Relaxed point defects in CaY2Se4 (I-42d)

Each is one defect in a periodic cell, named by the atoms that it adds and removes. Nearby atoms may have rearranged, and its site needn't be the most stable one. Unless it was free, the lattice is the bulk crystal's, which may come from another functional.

Y in place of one Se atom (Ca8Se31Y17, charge +3, atomic moments summing to 1.3 μB), loosely relaxed in r2SCAN+rVV10:
56
Lattice="-8.7181 8.7181 0 8.7181 8.7181 0 0 8.7181 -8.7304" pbc="T T T"
Y 0.576 20.673 -8.553
Se 5.967 18.04 -8.274
Se -2.775 18.061 -8.278
Se -5.884 16.78 -8.226
Se 2.828 16.784 -8.211
Y 5.488 15.209 -7.661
Y -3.203 15.28 -7.688
Y -5.488 19.552 -7.639
Y 3.548 19.501 -7.475
Se -6.176 13.573 -7.193
Se -2.461 21.164 -7.213
Se -2.827 12.476 -7.091
Se 2.945 13.627 -7.081
Ca 0.04 13.098 -6.58
Se 0.641 19.081 -6.235
Se 0.652 10.282 -6.108
Se -0.611 15.925 -6.074
Se -0.631 7.254 -6.032
Ca -0.063 21.988 -5.884
Y -2.155 9.815 -5.473
Y 2.235 16.228 -5.483
Y -2.184 18.536 -5.523
Y 2.184 7.699 -5.444
Se -3.754 15.861 -4.971
Se 3.771 10.315 -4.853
Se 5.03 15.861 -4.91
Se -4.967 10.227 -4.78
Ca -4.386 13.088 -4.438
Ca 4.351 13.091 -4.43
Se -1.569 12.46 -3.962
Se 1.56 13.737 -3.934
Se -7.104 13.734 -3.751
Se 7.102 12.433 -3.744
Y 0.928 10.916 -3.382
Y -1.094 15.244 -3.356
Y 1.085 19.616 -3.273
Y -1.112 6.595 -3.217
Se 1.554 16.862 -2.777
Se 1.505 8.139 -2.712
Se -1.578 9.372 -2.71
Se -1.574 18.039 -2.738
Ca -4.33 8.711 -2.217
Ca 4.302 8.752 -2.193
Se -3.66 5.81 -1.715
Se -5.093 11.486 -1.681
Se -3.694 14.657 -1.714
Se 2.943 11.516 -1.426
Y -2.389 11.946 -1.316
Y 2.322 14.508 -1.278
Y 2.257 5.469 -1.051
Y -2.106 3.172 -1.034
Se -0.474 14.417 -0.654
Se 0.627 2.752 -0.522
Se -0.598 5.823 -0.512
Ca -0.008 8.523 -0.061
Ca 0.021 17.36 -0.043

Y in place of one Se atom (Ca8Se31Y17, charge +5), loosely relaxed in r2SCAN+rVV10:
56
Lattice="-8.7181 8.7181 0 8.7181 8.7181 0 0 8.7181 -8.7304" pbc="T T T"
Y 0.458 20.789 -8.41
Se -2.728 18.107 -8.289
Se 5.975 18.072 -8.276
Se -5.832 16.75 -8.208
Se 2.884 16.766 -8.166
Y -3.119 15.312 -7.691
Y 5.486 15.247 -7.649
Y -5.481 19.544 -7.61
Y 3.592 19.463 -7.44
Se -6.272 13.515 -7.186
Se -2.456 21.177 -7.231
Se -2.854 12.494 -7.069
Se 2.975 13.627 -7.06
Ca 0.054 13.113 -6.579
Se 0.652 10.257 -6.196
Se 0.618 19.128 -6.244
Se -0.571 15.948 -6.066
Se -0.634 7.29 -6.023
Ca -0.137 22.037 -5.785
Y -2.148 9.831 -5.454
Y -2.188 18.514 -5.487
Y 2.195 7.659 -5.442
Y 2.274 16.177 -5.438
Se -3.731 15.867 -4.977
Se 5.086 15.9 -4.851
Se -4.98 10.219 -4.777
Se 3.77 10.336 -4.799
Ca 4.394 13.119 -4.45
Ca -4.384 13.097 -4.45
Se -1.547 12.453 -3.932
Se 1.59 13.71 -3.915
Se 7.097 12.424 -3.7
Se -7.099 13.731 -3.732
Y 0.977 10.879 -3.566
Y -1.083 15.254 -3.369
Y 1.053 19.607 -3.274
Y -1.081 6.617 -3.174
Se 1.567 16.853 -2.754
Se 1.519 8.126 -2.721
Se -1.561 18.033 -2.715
Se -1.478 9.475 -2.612
Ca -4.303 8.673 -2.196
Ca 4.316 8.719 -2.205
Se -3.67 5.726 -1.671
Se -5.153 11.46 -1.695
Se -3.694 14.65 -1.717
Se 2.561 11.413 -1.301
Y -2.569 11.951 -1.337
Y 2.323 14.519 -1.266
Y -2.037 3.176 -0.99
Y 2.266 5.462 -1.035
Se -0.502 14.416 -0.665
Se 0.664 2.775 -0.51
Se -0.583 5.832 -0.488
Ca 0.051 17.369 -0.053
Ca 0.086 8.503 -0.013

Y in place of one Se atom (Ca8Se31Y17, charge -1, atomic moments summing to 1.3 μB), relaxed in r2SCAN+rVV10:
56
Lattice="-8.7181 8.7181 0 8.7181 8.7181 0 0 8.7181 -8.7304" pbc="T T T"
Ca 0.026 26.095 -8.729
Se 6.025 17.984 -8.27
Se -5.923 16.815 -8.2
Se 2.817 16.82 -8.186
Se -2.84 18.002 -8.23
Y 5.435 15.22 -7.657
Y -3.358 15.218 -7.643
Y -5.394 19.6 -7.647
Y 3.693 19.495 -7.439
Se -5.996 13.598 -7.151
Se -2.73 12.472 -7.076
Se 2.844 13.663 -7.09
Se -2.712 21.134 -7.12
Ca 0.037 13.086 -6.532
Se 0.591 19.134 -6.212
Ca -0.08 21.974 -6.097
Se -0.635 7.251 -5.984
Se 0.639 10.306 -6.031
Se -0.626 15.902 -6.002
Y -2.194 9.812 -5.489
Y 2.193 16.278 -5.47
Y -2.174 18.476 -5.509
Y 2.157 7.762 -5.411
Se 3.784 10.28 -4.896
Se 4.96 15.837 -4.93
Se -3.79 15.85 -4.926
Se -5.026 10.238 -4.726
Ca 4.325 13.062 -4.411
Ca -4.393 13.076 -4.34
Se -1.605 12.485 -3.912
Se 1.556 13.752 -3.918
Se 7.094 12.452 -3.797
Se -7.157 13.701 -3.792
Y -1.064 15.216 -3.255
Y 1.043 19.61 -3.304
Y -1.104 6.581 -3.213
Y 0.917 10.927 -3.183
Se 1.524 8.09 -2.671
Se -1.633 9.325 -2.732
Se 1.513 16.872 -2.747
Se -1.598 18.031 -2.748
Ca -4.378 8.728 -2.232
Ca 4.309 8.772 -2.159
Se -3.623 5.908 -1.715
Se -5.028 11.525 -1.656
Se -3.719 14.683 -1.682
Se 3.416 11.537 -1.507
Y 2.325 14.451 -1.261
Y -2.196 11.874 -1.205
Y 2.21 5.431 -1.085
Y 6.501 11.985 -1.077
Se 0.57 2.754 -0.564
Se -0.583 5.874 -0.494
Se -0.496 14.386 -0.514
Ca -0.053 8.639 -0.046
Y 0.932 11.855 -0.033

Y in place of one Se atom (Ca8Se31Y17, charge +2, atomic moments summing to 2 μB), relaxed in r2SCAN+rVV10:
56
Lattice="-8.7181 8.7181 0 8.7181 8.7181 0 0 8.7181 -8.7304" pbc="T T T"
Ca -0.064 17.296 -8.721
Se 5.984 18.026 -8.257
Se -5.905 16.811 -8.207
Se 2.807 16.811 -8.207
Se -2.831 18.031 -8.246
Y -3.27 15.243 -7.663
Y 5.433 15.217 -7.656
Y -5.437 19.597 -7.645
Y 3.613 19.515 -7.478
Se -6.066 13.573 -7.181
Se -2.778 12.456 -7.073
Se 2.858 13.675 -7.078
Se -2.684 21.147 -7.146
Ca 0.026 13.106 -6.577
Se 0.617 19.147 -6.291
Se 0.637 10.286 -6.128
Ca -0.09 21.975 -6.061
Se -0.645 7.258 -6.015
Se -0.619 15.919 -6.024
Y -2.145 9.811 -5.45
Y 2.215 16.241 -5.477
Y -2.182 18.523 -5.513
Y 2.177 7.662 -5.445
Se 3.754 10.284 -4.88
Se -3.767 15.851 -4.945
Se 5.002 15.859 -4.906
Se -4.978 10.232 -4.783
Ca -4.379 13.081 -4.385
Ca 4.344 13.078 -4.422
Se -1.556 12.444 -3.911
Se 1.56 13.732 -3.888
Se 7.113 12.434 -3.791
Se -7.142 13.731 -3.802
Y 1.034 10.889 -3.423
Y -1.081 15.226 -3.299
Y 1.072 19.624 -3.311
Y -1.109 6.575 -3.227
Se 1.53 16.872 -2.77
Se 1.509 8.117 -2.69
Se -1.567 9.361 -2.69
Se -1.588 18.042 -2.737
Ca -4.35 8.709 -2.222
Ca 4.308 8.746 -2.194
Se -3.634 5.853 -1.717
Se -5.082 11.5 -1.687
Se -3.712 14.653 -1.697
Se 3.248 11.506 -1.505
Y -2.359 11.903 -1.234
Y 2.341 14.512 -1.214
Y 2.212 5.462 -1.079
Y 6.567 11.918 -1.07
Se 0.599 2.766 -0.567
Se -0.501 14.4 -0.562
Se -0.606 5.852 -0.503
Y 0.783 11.913 -0.077
Ca 0.02 17.38 -0.043

Y in place of one Se atom (Ca8Se31Y17, charge +4, atomic moments summing to 0.6 μB), loosely relaxed in r2SCAN+rVV10:
56
Lattice="-8.7181 8.7181 0 8.7181 8.7181 0 0 8.7181 -8.7304" pbc="T T T"
Y 0.474 20.782 -8.464
Se -2.766 18.077 -8.295
Se 5.973 18.057 -8.3
Se -5.871 16.757 -8.215
Se 2.856 16.767 -8.196
Y 5.497 15.222 -7.675
Y -3.163 15.294 -7.7
Y -5.506 19.537 -7.637
Y 3.605 19.468 -7.457
Se -2.409 21.171 -7.251
Se -6.187 13.538 -7.2
Se -2.829 12.482 -7.097
Se 2.973 13.611 -7.076
Ca 0.052 13.104 -6.58
Se 0.637 19.121 -6.264
Se 0.658 10.285 -6.116
Se -0.587 15.94 -6.084
Se -0.626 7.276 -6.031
Ca -0.058 22.03 -5.825
Y -2.146 9.813 -5.484
Y 2.257 16.187 -5.475
Y -2.185 18.524 -5.522
Y 2.19 7.72 -5.431
Se -3.744 15.863 -4.983
Se 5.055 15.86 -4.908
Se -4.978 10.209 -4.792
Se 3.78 10.327 -4.831
Ca -4.393 13.087 -4.458
Ca 4.367 13.098 -4.451
Se -1.578 12.459 -3.975
Se 1.569 13.713 -3.921
Se 7.104 12.427 -3.745
Se -7.091 13.739 -3.734
Y 0.871 10.905 -3.388
Y -1.099 15.252 -3.376
Y 1.076 19.615 -3.276
Y -1.105 6.595 -3.204
Se 1.556 16.856 -2.781
Se 1.496 8.141 -2.713
Se -1.595 9.371 -2.723
Se -1.562 18.043 -2.737
Ca -4.334 8.684 -2.219
Ca 4.308 8.731 -2.209
Se -3.668 5.761 -1.706
Se -5.118 11.462 -1.694
Se -3.693 14.639 -1.727
Y -2.452 11.901 -1.361
Se 2.741 11.464 -1.331
Y 2.325 14.523 -1.274
Y -2.056 3.184 -1.03
Y 2.265 5.468 -1.038
Se -0.493 14.455 -0.669
Se 0.647 2.76 -0.514
Se -0.589 5.838 -0.506
Ca 0.028 8.554 -0.074
Ca 0.036 17.369 -0.046

Y in place of one Ca atom (Ca15Se64Y33, charge +1), relaxed in r2SCAN+rVV10:
112
Lattice="8.7181 8.7181 -8.7304 8.7181 8.7181 8.7304 8.7181 -8.7181 -8.7304" pbc="T T T"
Se 18.043 1.55 -14.8
Y 15.245 1.11 -14.171
Se 13.714 -1.558 -13.615
Se 15.873 3.737 -12.575
Y 18.527 2.176 -12.013
Se 15.876 0.62 -11.437
Ca 13.076 0.002 -10.908
Se 13.71 -2.792 -10.395
Se 12.456 2.797 -10.385
Se 13.699 5.929 -10.381
Se 22.428 5.91 -10.386
Y 10.917 -3.23 -9.831
Y 15.261 3.262 -9.822
Y 10.911 5.431 -9.833
Y 19.619 5.451 -9.832
Se 9.315 -5.977 -9.259
Se 9.326 2.813 -9.255
Se 18.062 2.796 -9.258
Se 16.821 5.921 -9.253
Se 11.516 -0.615 -8.208
Se 14.638 0.626 -8.203
Se 11.461 8.123 -8.203
Se 20.252 8.11 -8.206
Y 14.183 -2.175 -7.642
Y 11.978 2.182 -7.63
Y 14.216 6.521 -7.633
Y 22.877 6.526 -7.63
Se 11.508 -3.737 -7.082
Se 14.644 3.727 -7.071
Se 11.526 4.991 -7.077
Se 20.235 4.98 -7.078
Ca 17.439 4.36 -6.55
Ca 8.709 -4.351 -6.545
Ca 8.729 4.35 -6.545
Se 8.112 7.167 -6.069
Se 8.092 -1.558 -6.024
Se 9.345 1.556 -6.025
Se 18.057 1.561 -6.027
Se 16.823 7.157 -6.022
Se 18.05 10.278 -6.024
Y 10.896 -1.098 -5.459
Y 6.541 1.096 -5.459
Y 15.262 1.081 -5.451
Y 19.628 7.624 -5.46
Y 15.246 9.81 -5.46
Y 10.91 7.606 -5.44
Se 4.975 -1.559 -4.883
Se 13.701 -1.566 -4.887
Se 12.462 1.558 -4.882
Se 13.706 7.151 -4.89
Se 12.442 10.275 -4.883
Se 21.168 10.284 -4.889
Ca 4.363 4.363 -4.369
Ca 13.082 4.355 -4.367
Se 10.276 -3.742 -3.848
Se 7.161 3.743 -3.848
Se 15.88 3.724 -3.846
Se 10.283 4.982 -3.845
Se 19.002 4.988 -3.842
Se 15.872 12.45 -3.841
Y 7.614 -2.178 -3.273
Y 9.824 2.178 -3.275
Y 18.555 2.193 -3.292
Y 7.629 6.543 -3.28
Y 16.337 6.528 -3.272
Y 18.538 10.909 -3.274
Se 10.275 -0.626 -2.71
Se 7.162 0.627 -2.708
Se 15.886 0.607 -2.666
Se 10.279 8.098 -2.707
Se 18.996 8.104 -2.711
Se 15.877 9.332 -2.71
Ca 4.368 0.009 -2.182
Ca 13.069 -0.011 -2.184
Ca 13.079 8.715 -2.178
Se 3.727 2.807 -1.654
Se 13.699 5.92 -1.655
Se 12.445 11.509 -1.663
Se 12.456 2.788 -1.65
Y 6.537 3.265 -1.101
Y 15.245 3.286 -1.102
Y 10.894 5.454 -1.092
Y 15.238 11.946 -1.101
Se 9.335 2.796 -0.524
Se 8.093 5.92 -0.527
Se 16.829 5.904 -0.524
Se 16.841 14.694 -0.527
Ca 8.719 -0.001 -0.002
Ca 8.719 8.717 -0.002
Ca 17.437 8.718 -0.006
Se 5.903 0.609 0.524
Se 14.695 0.597 0.527
Se 11.517 8.093 0.527
Se 14.64 9.335 0.522
Y 3.28 2.194 1.102
Y 11.941 2.198 1.099
Y 14.179 6.536 1.099
Y 11.974 10.894 1.091
Se 14.648 12.456 1.647
Se 5.92 3.739 1.651
Se 14.63 3.728 1.652
Se 11.512 4.991 1.661
Ca 8.716 4.357 2.18
Se 8.099 7.156 2.705
Y 10.894 7.635 3.28
Se 12.455 10.283 3.845
Ca 4.356 4.354 4.362
Ca 13.074 4.362 4.363
Se 10.276 4.995 4.884
Y 7.602 6.527 5.44
Se 10.27 8.113 6.064
Y 8.719 8.717 8.727

Ca in place of one Y atom (Ca17Se64Y31, charge -1), relaxed in r2SCAN+rVV10:
112
Lattice="8.7181 8.7181 -8.7304 8.7181 8.7181 8.7304 8.7181 -8.7181 -8.7304" pbc="T T T"
Se 18.01 1.544 -14.735
Y 15.247 1.079 -14.176
Se 13.691 -1.57 -13.618
Se 15.868 3.736 -12.567
Y 18.545 2.167 -12.017
Se 15.864 0.613 -11.427
Ca 13.067 0.001 -10.902
Se 13.698 -2.79 -10.38
Se 12.457 2.799 -10.39
Se 13.707 5.919 -10.399
Se 22.417 5.924 -10.384
Y 10.904 -3.291 -9.812
Y 15.256 3.257 -9.823
Y 19.621 5.448 -9.823
Y 10.906 5.474 -9.802
Se 9.292 -5.903 -9.273
Se 9.336 2.801 -9.257
Se 18.057 2.787 -9.262
Se 16.821 5.913 -9.259
Se 11.51 -0.598 -8.218
Se 14.642 0.613 -8.196
Se 11.524 8.04 -8.228
Se 20.236 8.099 -8.2
Y 14.179 6.552 -7.65
Y 14.179 -2.192 -7.628
Y 11.984 2.18 -7.638
Y 22.907 6.542 -7.637
Se 14.642 3.747 -7.082
Se 11.51 4.958 -7.058
Se 20.232 4.981 -7.071
Se 11.523 -3.68 -7.049
Ca 8.736 -4.373 -6.555
Ca 8.716 4.349 -6.538
Ca 17.435 4.362 -6.546
Se 8.099 -1.572 -6.027
Se 9.336 1.557 -6.021
Se 18.057 1.572 -6.015
Se 8.098 7.14 -6.017
Se 16.817 7.154 -6.026
Se 18.045 10.283 -6.022
Y 10.906 -1.116 -5.475
Y 6.539 1.09 -5.462
Y 15.257 1.101 -5.454
Y 10.904 7.649 -5.466
Y 19.61 7.625 -5.453
Y 15.227 9.831 -5.471
Se 4.981 -1.565 -4.893
Se 13.707 -1.561 -4.878
Se 12.457 1.56 -4.886
Se 13.698 7.148 -4.897
Se 21.168 10.286 -4.89
Se 12.437 10.259 -4.834
Ca 4.35 4.349 -4.351
Ca 13.068 4.358 -4.375
Se 10.276 -3.749 -3.834
Se 7.148 3.734 -3.828
Se 15.865 3.747 -3.85
Se 10.274 4.975 -3.838
Se 18.988 4.995 -3.844
Se 15.87 12.466 -3.829
Y 7.617 -2.185 -3.277
Y 9.813 2.178 -3.269
Y 18.547 2.193 -3.261
Y 7.61 6.533 -3.266
Y 16.328 6.546 -3.28
Y 18.531 10.901 -3.278
Se 10.284 -0.624 -2.721
Se 7.151 0.613 -2.717
Se 15.868 0.624 -2.709
Se 10.269 8.083 -2.704
Se 18.992 8.103 -2.709
Se 15.866 9.344 -2.719
Ca 13.075 -0.002 -2.179
Ca 13.067 8.729 -2.196
Ca 4.349 0.012 -2.143
Se 3.719 2.818 -1.712
Se 12.45 2.791 -1.655
Se 13.691 5.929 -1.66
Se 12.456 11.526 -1.644
Y 6.509 3.244 -1.076
Y 15.247 3.278 -1.101
Y 10.892 5.451 -1.094
Y 15.256 11.985 -1.085
Se 9.328 2.794 -0.525
Se 8.098 5.924 -0.519
Se 16.817 5.937 -0.529
Se 16.817 14.65 -0.518
Ca 0.019 0.015 0.009
Ca 8.731 -0.01 -0.012
Ca 8.718 8.715 0
Ca 17.435 8.728 -0.009
Se 5.968 0.605 0.509
Se 14.642 0.62 0.529
Se 11.514 8.097 0.525
Se 14.639 9.338 0.521
Ca 3.243 2.18 1.092
Y 11.967 2.18 1.093
Y 14.189 6.536 1.09
Y 11.966 10.898 1.092
Se 14.641 3.74 1.654
Se 5.968 3.756 1.674
Se 11.518 4.979 1.654
Se 14.639 12.458 1.661
Ca 8.731 4.369 2.196
Se 8.103 7.164 2.714
Y 10.903 7.628 3.277
Se 12.457 10.27 3.829
Ca 4.349 4.346 4.327
Ca 13.076 4.361 4.363
Se 10.285 4.984 4.904
Y 7.616 6.545 5.462
Se 10.276 8.108 6.018
